Relaxed structures: F-43m CdS(110) on Ibam SiSe2(010)

3 cells of CdS(110) on 2 of SiSe2(010), with [001] along [001]; the film is strained by −0.2% and −3.4% in the plane and +1.6% along its normal. The learned potential PET-MAD placed the film on the substrate, for up to three pairs of terminations. DFT then relaxed up to 6 Å on each side of the interface, with the rest of the substrate held and the rest of the film rigid, and the same atoms of each slab alone.

The interface (33 Cd, 33 S, 32 Se and 16 Si atoms), relaxed in r2SCAN+rVV10:
114
Lattice="5.8508 0 0 0 12.0155 0 0 0 56" pbc="T T F"
Se 2.925 1.771 7.413
Se 5.848 4.267 7.423
Se 2.925 7.778 7.413
Se 5.848 10.275 7.423
Si 1.46 3.014 8.639
Si 4.387 3.014 8.643
Si 1.46 9.021 8.639
Si 4.387 9.022 8.643
Se 0 1.739 9.843
Se 0 7.747 9.843
Se 2.922 4.278 9.852
Se 2.922 10.286 9.852
Se 2.925 1.283 12.306
Se 0 4.725 12.306
Se 2.925 7.29 12.306
Se 0 10.733 12.306
Si 1.463 0 13.502
Si 4.388 0 13.502
Si 1.463 6.008 13.502
Si 4.388 6.008 13.502
Se 0 1.283 14.699
Se 2.925 4.725 14.699
Se 0 7.29 14.699
Se 2.925 10.733 14.699
Se 2.925 1.721 17.127
Se 0 4.287 17.127
Se 2.925 7.729 17.127
Se 0 10.294 17.127
Si 1.463 3.004 18.323
Si 4.388 3.004 18.323
Si 1.463 9.012 18.323
Si 4.388 9.012 18.323
Se 0 1.721 19.519
Se 2.925 4.287 19.519
Se 0 7.729 19.519
Se 2.925 10.294 19.519
Se 0.33 10.713 21.856
Se 3.221 1.242 21.964
Se 5.337 4.851 21.957
Se 2.396 7.26 22.673
Si 1.792 11.914 23.14
Si 4.687 11.916 23.087
Si 0.954 5.686 23.484
Si 3.845 5.685 23.469
Se 2.402 4.095 24.191
Se 3.271 10.6 24.25
Se 0.287 1.046 24.45
Se 5.314 6.404 25.081
S 2.258 2.231 27.221
S 2.276 6.288 27.248
S 2.106 10.197 27.299
Cd 0.879 0.261 27.702
Cd 0.98 4.264 27.741
Cd 0.874 8.182 27.914
Cd 3.477 2.232 29.404
Cd 3.498 6.204 29.432
Cd 3.441 10.265 29.403
S 5.006 0.228 29.494
S 5.053 4.219 29.482
S 4.956 8.246 29.606
Cd 0.56 0.224 31.603
S 2.116 2.218 31.559
Cd 0.569 4.21 31.615
S 2.107 6.21 31.569
Cd 0.603 8.231 31.647
S 2.105 10.247 31.579
S 5.007 0.216 33.692
Cd 3.477 2.217 33.693
S 5.007 4.221 33.692
Cd 3.477 6.223 33.693
S 5.007 8.226 33.692
Cd 3.477 10.228 33.693
Cd 0.552 0.215 35.799
S 2.082 2.218 35.798
Cd 0.552 4.22 35.799
S 2.082 6.224 35.798
Cd 0.552 8.225 35.799
S 2.082 10.229 35.798
S 5.007 0.216 37.905
Cd 3.477 2.217 37.906
S 5.007 4.221 37.905
Cd 3.477 6.223 37.906
S 5.007 8.226 37.905
Cd 3.477 10.228 37.906
Cd 0.552 0.215 40.012
S 2.082 2.218 40.011
Cd 0.552 4.22 40.012
S 2.082 6.224 40.011
Cd 0.552 8.225 40.012
S 2.082 10.229 40.011
S 5.007 0.216 42.117
Cd 3.477 2.217 42.118
S 5.007 4.221 42.117
Cd 3.477 6.223 42.118
S 5.007 8.226 42.117
Cd 3.477 10.228 42.118
Cd 0.602 0.228 44.163
Cd 0.602 4.233 44.163
Cd 0.602 8.238 44.163
S 2.13 2.232 44.259
S 2.13 6.237 44.259
S 2.13 10.242 44.259
S 5.015 0.242 46.246
S 5.015 4.247 46.246
S 5.015 8.252 46.246
Cd 3.491 2.244 46.447
Cd 3.491 6.249 46.447
Cd 3.491 10.254 46.447
Cd 0.988 0.245 47.903
Cd 0.988 4.25 47.903
Cd 0.988 8.255 47.903
S 2.213 2.247 48.592
S 2.213 6.252 48.592
S 2.213 10.257 48.592

The strained slab of F-43m CdS(110) alone (33 Cd and 33 S atoms), relaxed in r2SCAN+rVV10:
66
Lattice="5.8508 0 0 0 12.0155 0 0 0 34.56" pbc="T T F"
S 2.217 2.227 6.594
S 2.216 6.232 6.593
S 2.217 10.237 6.594
Cd 0.992 0.226 7.282
Cd 0.991 4.23 7.282
Cd 0.991 8.236 7.282
Cd 3.494 2.224 8.738
Cd 3.494 6.229 8.738
Cd 3.494 10.234 8.739
S 5.017 0.222 8.939
S 5.018 4.227 8.939
S 5.018 8.232 8.939
S 2.134 2.212 10.928
S 2.134 6.217 10.927
S 2.134 10.223 10.928
Cd 0.605 0.208 11.021
Cd 0.605 4.213 11.021
Cd 0.605 8.219 11.021
S 5.01 0.196 13.067
Cd 3.48 2.197 13.068
S 5.01 4.201 13.067
Cd 3.48 6.203 13.068
S 5.01 8.206 13.067
Cd 3.48 10.208 13.068
Cd 0.555 0.195 15.174
S 2.085 2.198 15.173
Cd 0.555 4.2 15.174
S 2.085 6.204 15.173
Cd 0.555 8.205 15.174
S 2.085 10.209 15.173
S 5.01 0.196 17.28
Cd 3.48 2.197 17.281
S 5.01 4.201 17.28
Cd 3.48 6.203 17.281
S 5.01 8.206 17.28
Cd 3.48 10.208 17.281
Cd 0.555 0.195 19.387
S 2.085 2.198 19.386
Cd 0.555 4.2 19.387
S 2.085 6.204 19.386
Cd 0.555 8.205 19.387
S 2.085 10.209 19.386
S 5.01 0.196 21.492
Cd 3.48 2.197 21.493
S 5.01 4.201 21.492
Cd 3.48 6.203 21.493
S 5.01 8.206 21.492
Cd 3.48 10.208 21.493
Cd 0.605 0.208 23.538
Cd 0.605 4.213 23.538
Cd 0.605 8.218 23.538
S 2.134 2.212 23.634
S 2.134 6.217 23.634
S 2.134 10.222 23.634
S 5.018 0.222 25.621
S 5.018 4.227 25.621
S 5.018 8.232 25.621
Cd 3.495 2.224 25.822
Cd 3.495 6.229 25.822
Cd 3.495 10.234 25.822
Cd 0.992 0.225 27.278
Cd 0.992 4.23 27.278
Cd 0.992 8.235 27.278
S 2.216 2.227 27.967
S 2.216 6.232 27.967
S 2.216 10.237 27.967
